Relaxed crystal structures

CeRh2GeSi (I4mm), relaxed in r2SCAN:
{"group": "I4mm", "cell": {"a": 4.129, "c": 10.292}, "sites": [["Ce", "2a", 0, 0, 0], ["Rh", "4b", 0, 0.5, 0.2436], ["Ge", "2a", 0, 0, 0.3785], ["Si", "2a", 0, 0, 0.6286]]}

LaRhGe3 (I4mm), relaxed in PBEsol:
{"group": "I4mm", "cell": {"a": 4.4, "c": 10.014}, "sites": [["La", "2a", 0, 0, 0], ["Rh", "2a", 0, 0, 0.3414], ["Ge", "2a", 0, 0, 0.5802], ["Ge", "4b", 0, 0.5, 0.2381]]}

CeRhSi3 (I4mm), relaxed in r2SCAN:
{"group": "I4mm", "cell": {"a": 4.223, "c": 9.807}, "sites": [["Ce", "2a", 0, 0, 0], ["Rh", "2a", 0, 0, 0.3429], ["Si", "2a", 0, 0, 0.5841], ["Si", "4b", 0, 0.5, 0.2346]]}

CaRhGe3 (I4mm), relaxed in r2SCAN:
{"group": "I4mm", "cell": {"a": 4.38, "c": 10.05}, "sites": [["Ca", "2a", 0, 0, 0], ["Rh", "2a", 0, 0, 0.3514], ["Ge", "2a", 0, 0, 0.5878], ["Ge", "4b", 0, 0.5, 0.2451]]}
